Relaxed structures from a DFT study of one Cd atom on free-standing graphene with a divacancy whose 4 rim atoms are replaced by O

They can include metastable forms and reference structures, such as a clean host or a free molecule. Learned potentials proposed many of the starting structures, and made any amorphous part.

A slab (C66CdO4), relaxed in r2SCAN+rVV10:
71
Lattice="14.7285 0 0 -7.3642 12.7552 0 0 0 14" pbc="T T F"
C 11.681 0.298 5.596
O 1.855 0.406 5.562
C 4.27 0.367 5.581
C 6.745 0.354 5.59
C 9.218 0.35 5.598
C 11.744 1.722 5.604
O -0.578 1.811 5.571
C 1.838 1.786 5.577
C 4.293 1.793 5.586
C 6.76 1.772 5.601
C 9.236 1.761 5.61
C 0.625 2.486 5.58
C 3.063 2.495 5.585
C 5.522 2.483 5.599
C 7.993 2.474 5.613
C 10.483 2.45 5.614
C 12.946 2.488 5.595
C -1.82 3.883 5.603
C 0.626 3.902 5.587
C 3.069 3.908 5.593
C 5.527 3.901 5.61
C 7.988 3.89 5.625
C 10.457 3.874 5.623
C -0.597 4.616 5.594
C 1.847 4.613 5.59
C 4.301 4.608 5.604
C 6.757 4.602 5.624
C 9.217 4.595 5.63
C 11.669 4.595 5.617
C -3.069 6.02 5.616
C -0.613 6.025 5.594
C 1.837 6.031 5.591
C 4.295 6.023 5.609
C 6.748 6.017 5.629
C 9.209 6.014 5.633
C -1.848 6.742 5.601
C 0.612 6.739 5.588
C 3.066 6.732 5.598
C 5.523 6.725 5.62
C 7.974 6.73 5.633
C 10.429 6.735 5.624
C 3.059 8.147 5.597
C 5.514 8.142 5.617
C 7.957 8.139 5.626
C -4.309 8.16 5.615
C -1.857 8.16 5.595
C 0.604 8.154 5.585
C 4.292 8.848 5.605
C -3.096 8.881 5.6
C -0.628 8.865 5.585
C 1.834 8.854 5.587
C 6.734 8.853 5.619
C 9.181 8.872 5.617
C -5.585 10.267 5.6
C -3.122 10.305 5.59
C -0.632 10.282 5.582
C 1.838 10.272 5.586
C 4.297 10.26 5.6
C 6.736 10.269 5.606
O 7.939 10.944 5.593
C -4.384 11.034 5.589
C -1.876 10.994 5.583
C 0.601 10.983 5.583
C 3.067 10.962 5.592
C 5.523 10.97 5.6
O 5.506 12.349 5.585
C -1.858 12.405 5.584
C 0.615 12.401 5.59
C 3.09 12.388 5.595
C -4.321 12.457 5.577
Cd 0.019 0.026 8.438

A slab (C66CdO4), relaxed in r2SCAN+rVV10:
71
Lattice="14.7285 0 0 -7.3642 12.7552 0 0 0 14" pbc="T T F"
C 11.682 0.299 5.589
O 1.855 0.407 5.583
C 4.271 0.367 5.612
C 6.746 0.354 5.618
C 9.219 0.351 5.609
C 11.745 1.722 5.589
O -0.578 1.811 5.576
C 1.838 1.786 5.599
C 4.294 1.793 5.615
C 6.76 1.772 5.615
C 9.237 1.761 5.604
C 0.625 2.486 5.594
C 3.064 2.495 5.611
C 5.523 2.483 5.615
C 7.993 2.474 5.606
C 10.483 2.451 5.593
C 12.946 2.489 5.584
C -1.82 3.884 5.586
C 0.627 3.902 5.6
C 3.069 3.908 5.613
C 5.528 3.902 5.61
C 7.989 3.891 5.597
C 10.457 3.875 5.587
C -0.596 4.617 5.593
C 1.848 4.613 5.608
C 4.302 4.609 5.611
C 6.757 4.602 5.599
C 9.218 4.595 5.586
C 11.67 4.596 5.584
C -3.068 6.021 5.583
C -0.613 6.026 5.595
C 1.838 6.031 5.608
C 4.295 6.023 5.605
C 6.749 6.017 5.59
C 9.209 6.014 5.579
C -1.848 6.742 5.589
C 0.613 6.739 5.603
C 3.066 6.733 5.607
C 5.524 6.725 5.595
C 7.974 6.73 5.58
C 10.43 6.735 5.579
C 3.06 8.147 5.605
C 5.514 8.143 5.59
C 7.958 8.139 5.575
C -4.308 8.16 5.58
C -1.856 8.161 5.594
C 0.605 8.154 5.606
C 4.292 8.848 5.597
C -3.095 8.881 5.59
C -0.627 8.865 5.604
C 1.834 8.854 5.608
C 6.735 8.854 5.58
C 9.181 8.872 5.576
C -5.585 10.267 5.576
C -3.122 10.305 5.597
C -0.632 10.282 5.61
C 1.839 10.273 5.609
C 4.298 10.261 5.595
C 6.736 10.27 5.576
O 7.939 10.945 5.561
C -4.383 11.034 5.591
C -1.875 10.995 5.609
C 0.601 10.984 5.614
C 3.068 10.963 5.603
C 5.524 10.97 5.582
O 5.506 12.349 5.571
C -1.857 12.405 5.616
C 0.616 12.402 5.616
C 3.091 12.389 5.602
C -4.32 12.458 5.597
Cd 7.356 12.741 8.439

A slab (C66CdO4), relaxed in r2SCAN+rVV10:
71
Lattice="14.7285 0 0 -7.3642 12.7552 0 0 0 14" pbc="T T F"
O -0.936 1.983 5.993
C 12.847 2.514 6.645
C 11.652 1.738 6.94
C 11.597 0.323 6.987
O 5.46 12.336 7.038
C 10.432 2.459 7.125
C 3.055 12.373 7.116
C 9.195 0.342 7.179
C 9.211 1.756 7.193
C -1.83 3.868 7.17
C 10.441 3.882 7.197
C 4.28 10.245 7.198
C 3.052 10.947 7.194
C 5.509 10.937 7.163
C 6.76 0.346 7.343
C 6.78 1.767 7.338
C 7.991 2.477 7.271
C 7.993 3.897 7.279
C 6.772 4.612 7.324
C 9.219 4.604 7.261
C 11.672 4.584 7.263
C 6.76 6.028 7.322
C 9.212 6.023 7.323
C 5.534 6.731 7.33
C 7.984 6.741 7.329
C 3.059 8.13 7.333
C 5.519 8.147 7.297
C 7.966 8.153 7.349
C 1.831 8.832 7.345
C 4.287 8.837 7.274
C 6.74 8.857 7.311
C 1.832 10.25 7.279
C 6.731 10.274 7.276
C 0.6 10.964 7.309
C 0.612 12.384 7.272
C 5.567 2.488 7.417
C 5.552 3.907 7.39
C -0.592 4.546 7.43
C 4.329 4.619 7.441
C -3.067 6.009 7.369
C -0.605 5.975 7.441
C 4.311 6.027 7.382
C -1.837 6.71 7.402
C 3.072 6.718 7.394
C 10.434 6.735 7.373
C -1.847 8.136 7.42
C 0.606 8.123 7.41
C -4.302 8.161 7.417
C -0.621 8.84 7.41
C -3.084 8.868 7.438
C 9.188 8.887 7.404
C -0.624 10.259 7.385
C -1.859 10.979 7.435
O 7.928 10.974 7.38
C -1.827 12.392 7.43
C 4.365 1.791 7.538
C 1.849 6.008 7.47
C 0.616 6.705 7.463
C -5.566 10.283 7.457
C -3.104 10.294 7.477
C -4.359 11.036 7.545
C 4.326 0.363 7.551
C 3.173 2.512 7.636
C 3.112 3.916 7.564
C 1.863 4.593 7.586
C 0.651 3.853 7.692
C -4.251 12.451 7.671
O 1.984 0.434 7.943
C 1.983 1.841 7.875
Cd -0.463 0.819 7.978
C 0.787 2.47 8.007
